Relaxed structures: I41/amd YSi2(001) on Pm-3m Ti3AlC(100)

9 cells of YSi2(001) on 8 of Ti3AlC(100), with [100] along [011]; the film is strained by −0.7% and −0.7% in the plane and +1.1% along its normal. The learned potential PET-MAD placed the film on the substrate, for up to three pairs of terminations. DFT then relaxed up to 6 Å on each side of the interface, with the rest of the substrate held and the rest of the film rigid, and the same atoms of each slab alone.

The interface (24 Al, 24 C, 72 Si, 72 Ti and 36 Y atoms), relaxed in r2SCAN+rVV10:
228
Lattice="8.326 8.326 0 -8.326 8.326 0 0 0 38.4" pbc="T T F"
C -2.082 2.08 6.527
C 2.081 2.08 6.527
C -6.245 6.243 6.527
C -2.082 6.243 6.527
C 2.081 6.243 6.527
C 6.244 6.243 6.527
C -2.082 10.406 6.527
C 2.081 10.406 6.527
Ti -0.001 2.081 6.815
Ti -2.083 4.161 6.814
Ti 2.08 4.161 6.814
Ti -4.163 6.244 6.815
Ti 0 6.244 6.815
Ti 4.162 6.244 6.815
Ti -6.246 8.324 6.814
Ti -2.083 8.324 6.814
Ti 2.08 8.324 6.814
Ti 6.243 8.324 6.814
Ti -4.163 10.407 6.815
Ti -0.001 10.407 6.815
Ti 4.163 10.407 6.815
Ti -2.083 12.487 6.814
Ti 2.08 12.487 6.814
Ti 0 14.57 6.815
Al -0.001 0.001 8.714
Ti 2.08 2.081 8.744
Al -4.164 4.164 8.714
Al -0.001 4.164 8.714
Al 4.162 4.164 8.714
Ti -2.083 6.244 8.744
Ti 2.08 6.244 8.744
Ti 6.243 6.244 8.744
Al -4.164 8.327 8.714
Al -0.002 8.327 8.714
Al 4.162 8.327 8.714
Ti -2.083 10.407 8.744
Ti 2.08 10.407 8.744
Ti 6.243 10.407 8.744
Al -0.001 12.49 8.714
Ti 2.08 14.57 8.744
Ti -0.004 2.078 10.81
C 2.078 2.08 10.799
Ti -2.08 4.162 10.811
Ti 2.083 4.162 10.811
Ti -4.167 6.241 10.81
C -2.085 6.243 10.799
Ti -0.004 6.241 10.81
C 2.078 6.243 10.799
Ti 4.159 6.241 10.81
C 6.241 6.243 10.799
Ti -6.243 8.325 10.811
Ti -2.08 8.325 10.811
Ti 2.083 8.325 10.811
Ti 6.246 8.325 10.811
Ti -4.167 10.404 10.81
C -2.085 10.406 10.799
Ti -0.004 10.404 10.81
C 2.078 10.406 10.799
Ti 4.159 10.404 10.81
C 6.241 10.406 10.799
Ti -2.08 12.488 10.811
Ti 2.083 12.488 10.811
Ti -0.004 14.567 10.81
C 2.078 14.569 10.799
Al 4.163 4.186 12.826
Al 0.023 8.325 12.825
Al 8.303 8.325 12.826
Al 4.164 12.464 12.826
Ti -2.033 2.135 12.88
Ti 2.004 2.148 12.867
Al 0.001 4.162 12.884
Ti -1.978 6.159 12.883
Ti 2.005 6.194 12.897
Al -4.161 8.323 12.854
Al 4.163 8.326 12.879
Ti -1.978 10.487 12.882
Ti 2.008 10.455 12.897
Al 0.002 12.485 12.88
Ti -2.032 14.516 12.877
Ti 2.007 14.499 12.866
Ti -4.152 6.121 14.739
Ti -1.978 8.323 14.719
Ti -4.155 10.524 14.736
Ti -6.365 8.326 14.753
Ti 4.165 6.176 14.862
Ti 2.049 8.327 14.862
Ti 6.31 8.327 14.874
Ti 4.168 10.486 14.869
C -2.072 2.073 14.98
Ti 0.003 2.122 15.017
Ti 2.051 4.15 15.017
C -6.239 6.249 14.963
C -2.071 6.234 14.986
C 2.079 6.233 15.01
C 6.254 6.253 14.974
C -6.242 10.402 14.964
C -2.073 10.415 14.985
C 2.078 10.417 15.01
Ti -2.05 12.507 15.031
Ti 2.059 12.499 15.018
Ti 0.002 14.532 15.002
Ti -2.047 4.145 15.053
Ti 0.009 6.122 15.215
Ti 0.007 10.529 15.204
Al -4.151 8.322 16.14
Al 4.207 8.331 16.637
Al -0.143 8.329 16.711
Al -4.192 4.279 16.915
Al -8.185 8.317 16.914
Al -4.189 12.375 16.903
Ti -2.457 6.541 17.037
Ti -5.874 6.578 17.035
Ti -5.869 10.071 17.026
Ti -2.462 10.107 17.038
Ti 6.008 6.429 17.076
Ti 2.34 6.508 17.113
Ti 2.348 10.165 17.112
Ti 6.029 10.22 17.096
Al -0.001 12.79 17.121
Al -0.012 3.866 17.15
Si -0.109 6.273 17.995
Si -0.114 10.391 17.99
Si -4.1 8.324 18.56
Si 4.147 5.603 18.834
Si 1.37 8.334 18.804
Si 6.801 8.307 18.759
Si 4.17 11.036 18.846
Si 1.263 2.751 18.991
Si 1.266 13.878 18.992
Y 4.105 8.324 19.932
Y -6.964 8.319 20.05
Y -1.399 8.334 19.997
Y -4.264 5.551 20.08
Y -4.254 11.113 20.072
Y -1.412 2.739 20.197
Y -1.431 13.899 20.177
Y 1.418 5.498 20.271
Y 1.431 11.115 20.264
Si -1.439 5.559 20.95
Si -1.434 11.092 21.013
Si -4.18 8.339 21.054
Si 6.902 8.315 21.136
Si 4.155 5.55 21.192
Si 1.36 8.303 21.177
Si 4.161 11.102 21.212
Si 1.383 2.742 21.279
Si 1.357 13.89 21.286
Si -0.033 1.336 22.448
Si -2.769 4.229 22.413
Si -0.102 6.911 22.377
Si -5.533 6.986 22.409
Si 5.505 6.968 22.43
Si -2.798 9.714 22.367
Si 2.783 9.672 22.423
Si -0.077 12.439 22.434
Si 2.806 4.135 22.471
Y -0.025 4.162 23.608
Y 2.749 6.941 23.63
Y -2.807 6.959 23.595
Y -5.549 9.689 23.648
Y -0.024 9.699 23.588
Y 5.531 9.711 23.643
Y -2.785 12.485 23.618
Y 2.765 12.487 23.637
Y -0.026 15.265 23.637
Si -0.02 1.385 24.79
Si -2.795 4.16 24.79
Si 2.756 4.16 24.79
Si -5.57 6.935 24.79
Si -0.02 6.935 24.79
Si 5.531 6.935 24.79
Si -2.795 9.711 24.79
Si 2.756 9.711 24.79
Si -0.02 12.486 24.79
Si -1.401 2.78 26.068
Si -4.176 5.556 26.068
Si 1.375 5.556 26.068
Si -6.951 8.331 26.068
Si -1.401 8.331 26.068
Si 4.15 8.331 26.068
Si -4.176 11.106 26.068
Si 1.375 11.106 26.068
Si -1.401 13.882 26.068
Y 1.374 2.78 27.188
Y -1.401 5.555 27.188
Y 4.149 5.555 27.188
Y -4.177 8.331 27.188
Y 1.374 8.331 27.188
Y 6.925 8.331 27.188
Y -1.401 11.106 27.188
Y 4.149 11.106 27.188
Y 1.374 13.881 27.188
Si -1.401 2.778 28.386
Si -4.176 5.553 28.386
Si 1.375 5.553 28.386
Si -6.951 8.329 28.386
Si -1.401 8.329 28.386
Si 4.15 8.329 28.386
Si -4.176 11.104 28.386
Si 1.375 11.104 28.386
Si -1.4 13.88 28.386
Si -0.018 4.171 29.653
Si -2.793 6.946 29.653
Si 2.757 6.946 29.653
Si -5.569 9.722 29.653
Si -0.018 9.722 29.653
Si 5.533 9.722 29.653
Si -2.793 12.497 29.653
Si 2.757 12.497 29.653
Si -0.018 15.272 29.653
Y -0.015 1.391 30.843
Y -2.79 4.166 30.843
Y 2.761 4.166 30.843
Y -5.565 6.941 30.843
Y -0.015 6.941 30.843
Y 5.536 6.941 30.843
Y -2.79 9.717 30.843
Y 2.761 9.717 30.843
Y -0.015 12.492 30.843
Si -0.017 4.162 31.945
Si -2.793 6.938 31.945
Si 2.758 6.938 31.945
Si -5.568 9.713 31.945
Si -0.017 9.713 31.945
Si 5.533 9.713 31.945
Si -2.793 12.488 31.945
Si 2.758 12.488 31.945
Si -0.017 15.264 31.945

The strained slab of I41/amd YSi2(001) alone (72 Si and 36 Y atoms), relaxed in r2SCAN+rVV10:
108
Lattice="8.326 8.326 0 -8.326 8.326 0 0 0 26.88" pbc="T T F"
Si 1.385 2.779 6.959
Si -1.39 5.554 6.959
Si 4.16 5.555 6.959
Si -4.166 8.33 6.959
Si 1.386 8.329 6.959
Si 6.936 8.33 6.959
Si -1.39 11.105 6.959
Si 4.161 11.105 6.959
Si 1.385 13.881 6.959
Y -1.391 2.78 8.078
Y -4.165 5.556 8.076
Y 1.385 5.556 8.078
Y -6.941 8.331 8.077
Y -1.39 8.331 8.076
Y 4.16 8.331 8.078
Y -4.166 11.107 8.077
Y 1.385 11.106 8.076
Y -1.39 13.882 8.077
Si 1.384 2.782 9.235
Si -1.391 5.558 9.235
Si 4.16 5.557 9.235
Si -4.166 8.333 9.235
Si 1.384 8.333 9.235
Si 6.935 8.332 9.235
Si -1.391 11.108 9.234
Si 4.159 11.108 9.235
Si 1.384 13.883 9.235
Si 0 1.391 10.478
Si -2.775 4.167 10.478
Si 2.776 4.166 10.478
Si -5.55 6.942 10.478
Si 0 6.942 10.478
Si 5.551 6.942 10.478
Si -2.775 9.717 10.478
Si 2.775 9.717 10.478
Si 0 12.492 10.478
Y 0 4.166 11.668
Y -2.775 6.942 11.669
Y 2.775 6.942 11.669
Y -5.551 9.717 11.669
Y 0 9.717 11.669
Y 5.551 9.717 11.669
Y -2.775 12.492 11.669
Y 2.775 12.492 11.669
Y 0 15.268 11.669
Si -0.001 1.39 12.796
Si -2.777 4.165 12.796
Si 2.774 4.165 12.796
Si -5.552 6.941 12.796
Si -0.001 6.941 12.796
Si 5.549 6.941 12.796
Si -2.777 9.716 12.796
Si 2.774 9.716 12.796
Si -0.002 12.491 12.796
Si -1.382 2.785 14.075
Si -4.158 5.561 14.075
Si 1.393 5.561 14.075
Si -6.933 8.336 14.075
Si -1.382 8.336 14.075
Si 4.168 8.336 14.075
Si -4.158 11.111 14.075
Si 1.393 11.111 14.075
Si -1.382 13.887 14.075
Y 1.392 2.785 15.194
Y -1.383 5.56 15.194
Y 4.167 5.56 15.194
Y -4.159 8.336 15.194
Y 1.392 8.336 15.194
Y 6.943 8.336 15.194
Y -1.383 11.111 15.194
Y 4.167 11.111 15.194
Y 1.392 13.886 15.194
Si -1.382 2.783 16.393
Si -4.158 5.559 16.393
Si 1.393 5.559 16.393
Si -6.933 8.334 16.393
Si -1.382 8.334 16.393
Si 4.168 8.334 16.393
Si -4.158 11.109 16.393
Si 1.393 11.109 16.393
Si -1.382 13.885 16.393
Si 0 4.176 17.659
Si -2.775 6.952 17.659
Si 2.776 6.952 17.659
Si -5.551 9.727 17.659
Si 0 9.727 17.659
Si 5.551 9.727 17.659
Si -2.775 12.502 17.659
Si 2.776 12.502 17.659
Si 0 15.277 17.659
Y 0.003 1.396 18.849
Y -2.772 4.171 18.849
Y 2.779 4.171 18.849
Y -5.547 6.947 18.849
Y 0.003 6.947 18.849
Y 5.554 6.947 18.849
Y -2.772 9.722 18.849
Y 2.779 9.722 18.849
Y 0.003 12.497 18.849
Si 0.001 4.167 19.951
Si -2.775 6.943 19.951
Si 2.776 6.943 19.951
Si -5.55 9.718 19.951
Si 0.001 9.718 19.951
Si 5.551 9.718 19.951
Si -2.775 12.493 19.951
Si 2.776 12.493 19.951
Si 0.001 15.269 19.951

The interface (24 Al, 24 C, 72 Si, 72 Ti and 36 Y atoms), relaxed in r2SCAN+rVV10:
228
Lattice="8.326 8.326 0 -8.326 8.326 0 0 0 38.4" pbc="T T F"
Ti -2.082 2.083 6.527
Ti 2.081 2.083 6.527
Ti -6.245 6.246 6.527
Ti -2.082 6.246 6.527
Ti 2.081 6.246 6.527
Ti 6.244 6.246 6.527
Ti -2.082 10.409 6.527
Ti 2.081 10.409 6.527
Al 0.003 0.002 6.609
Al -4.16 4.165 6.609
Al 0.003 4.165 6.609
Al 4.166 4.165 6.609
Al -4.16 8.328 6.609
Al 0.003 8.328 6.609
Al 4.166 8.328 6.609
Al 0.003 12.491 6.609
C -2.081 2.081 8.541
Ti 0 2.081 8.55
C 2.082 2.081 8.541
C -6.244 6.244 8.541
Ti -4.163 6.244 8.55
C -2.081 6.244 8.541
Ti 0 6.244 8.55
C 2.082 6.244 8.541
Ti 4.163 6.244 8.55
C 6.245 6.244 8.541
Ti -4.163 10.407 8.55
C -2.081 10.407 8.541
Ti 0 10.407 8.55
C 2.082 10.407 8.541
Ti 4.163 10.407 8.55
Ti 0 14.57 8.55
Ti -2.078 4.162 8.551
Ti 2.085 4.162 8.551
Ti -6.241 8.325 8.551
Ti -2.078 8.325 8.551
Ti 2.085 8.325 8.551
Ti 6.248 8.325 8.551
Ti -2.078 12.488 8.551
Ti 2.085 12.488 8.551
Al 0.001 0.003 10.624
Ti -2.079 2.082 10.616
Al -4.162 4.166 10.624
Al 0.001 4.166 10.624
Al 4.164 4.166 10.624
Ti -6.241 6.245 10.616
Ti -2.079 6.245 10.616
Ti 2.085 6.245 10.616
Al -4.162 8.329 10.624
Al 0.001 8.329 10.624
Al 4.164 8.329 10.624
Ti -6.241 10.408 10.616
Ti -2.079 10.408 10.616
Ti 2.084 10.408 10.616
Al 0.001 12.492 10.624
Ti -2.079 14.571 10.616
Ti -2.098 4.167 12.638
Ti 2.103 4.167 12.611
Ti -4.16 6.231 12.643
Ti 4.163 6.223 12.612
Ti -4.158 10.429 12.613
Ti 4.161 10.425 12.637
Ti -2.095 12.485 12.611
Ti 2.097 12.487 12.646
C -2.08 2.081 12.703
Ti 0.005 2.102 12.748
C 2.084 2.084 12.695
C -6.242 6.245 12.707
C -2.077 6.249 12.717
Ti 0.004 6.241 12.748
C 2.081 6.249 12.702
Ti -6.227 8.33 12.744
Ti 2.094 8.325 12.741
C -2.076 10.404 12.704
C 2.08 10.405 12.72
C -2.08 14.57 12.694
Ti 0 14.551 12.74
Ti -2.089 8.328 12.753
Ti 6.231 8.323 12.758
Ti 0.001 10.411 12.756
Al -0.002 4.174 14.711
Al -8.308 8.316 14.717
Al -4.162 8.32 14.721
Al 4.158 8.326 14.711
Al 0.011 12.482 14.73
Ti -2.204 2.214 14.779
Al 4.161 4.166 14.771
Ti -2.188 6.136 14.811
Ti 2.213 6.113 14.776
Al 0.013 8.319 14.805
Ti -2.217 10.547 14.777
Ti 2.2 10.496 14.817
Ti -6.095 10.554 14.757
Al 4.157 12.491 14.801
Ti -2.215 14.414 14.755
Ti 2.187 14.462 14.792
Ti 6.251 8.369 16.544
Ti -0.022 2.11 16.586
Ti -6.237 8.3 16.627
Ti -0.032 6.16 16.73
Ti -2.163 8.304 16.712
Ti 0.037 10.463 16.71
Ti 0.005 14.544 16.657
C 2.074 6.234 16.838
C 6.218 6.236 16.806
Ti 2.204 8.338 16.77
C -6.224 10.423 16.807
C -2.08 10.417 16.834
C -2.054 2.068 16.938
Ti -2.199 4.157 17.007
Ti -4.184 6.143 16.989
C -2.081 6.256 16.996
C 2.089 10.383 17.01
Ti 4.184 10.514 17.029
Ti 2.183 12.492 16.98
C 2.047 14.586 16.967
Ti 2.111 4.152 17.147
Ti 4.164 6.189 17.122
Ti -4.167 10.45 17.157
Ti -2.107 12.5 17.16
Si -0.174 4.061 18.372
Si -4.254 8.151 18.385
Si 4.373 8.46 18.362
Si 0.191 12.532 18.395
Si 1.639 1.687 18.608
Si 6.507 6.798 18.598
Si 1.574 6.712 18.672
Si -1.615 9.947 18.651
Si 4.153 4.173 18.829
Y -1.427 1.466 19.434
Y -1.496 6.871 19.495
Y 1.435 9.802 19.521
Y 1.412 15.218 19.481
Y 4.133 12.506 20
Y 1.544 4.229 20.444
Y 4.045 6.766 20.438
Y -4.146 9.912 20.433
Y -1.594 12.477 20.428
Si 4.167 9.684 20.536
Si -1.374 4.166 20.595
Si -4.2 6.995 20.614
Si 1.324 12.506 20.662
Si 1.278 1.314 21.017
Si 6.982 7.044 21.007
Si 1.187 7.114 21.148
Si -1.271 9.585 21.124
Si 4.138 4.176 21.464
Si 5.559 11.063 22.164
Si 2.712 13.936 22.225
Si -0.2 5.57 22.298
Si -2.797 8.188 22.297
Si 2.742 8.518 22.287
Si 0.11 11.107 22.307
Si 8.287 8.345 22.416
Si 2.633 2.677 22.483
Si 5.626 5.688 22.479
Y -0.084 2.803 23.563
Y -2.838 5.542 23.618
Y 2.692 5.617 23.642
Y -5.575 8.298 23.568
Y 5.5 8.39 23.567
Y -2.767 11.075 23.642
Y 2.763 11.145 23.62
Y 0.008 13.883 23.564
Y -0.04 8.348 23.719
Si 2.735 2.794 24.764
Si -0.041 5.569 24.764
Si 5.51 5.569 24.764
Si -2.816 8.345 24.764
Si 2.735 8.345 24.764
Si 8.285 8.345 24.764
Si -0.041 11.12 24.764
Si 5.51 11.12 24.764
Si 2.735 13.895 24.764
Si 1.354 4.19 26.043
Si -1.422 6.965 26.043
Si 4.129 6.965 26.043
Si -4.197 9.74 26.043
Si 1.354 9.74 26.043
Si 6.904 9.74 26.043
Si -1.422 12.515 26.043
Si 4.129 12.515 26.043
Si 1.354 15.291 26.043
Y 1.353 1.414 27.162
Y -1.423 4.189 27.162
Y 4.128 4.189 27.162
Y -4.198 6.965 27.162
Y 1.353 6.965 27.162
Y 6.903 6.965 27.162
Y -1.423 9.74 27.162
Y 4.128 9.74 27.162
Y 1.353 12.515 27.162
Si 1.354 4.187 28.361
Si -1.422 6.963 28.361
Si 4.129 6.963 28.361
Si -4.197 9.738 28.361
Si 1.354 9.738 28.361
Si 6.904 9.738 28.361
Si -1.422 12.513 28.361
Si 4.129 12.513 28.361
Si 1.354 15.289 28.361
Si -0.039 2.805 29.627
Si -2.814 5.58 29.627
Si 2.736 5.58 29.627
Si -5.59 8.356 29.627
Si -0.039 8.356 29.627
Si 5.511 8.356 29.627
Si -2.814 11.131 29.627
Si 2.736 11.131 29.627
Si -0.039 13.906 29.627
Y 2.739 2.8 30.817
Y -0.036 5.575 30.817
Y 5.515 5.575 30.817
Y -2.811 8.351 30.817
Y 2.739 8.351 30.817
Y 8.29 8.351 30.817
Y -0.036 11.126 30.817
Y 5.515 11.126 30.817
Y 2.739 13.901 30.817
Si -0.039 2.796 31.919
Si -2.814 5.571 31.919
Si 2.737 5.571 31.919
Si -5.589 8.347 31.919
Si -0.039 8.347 31.919
Si 5.512 8.347 31.919
Si -2.814 11.122 31.919
Si 2.737 11.122 31.919
Si -0.039 13.897 31.919
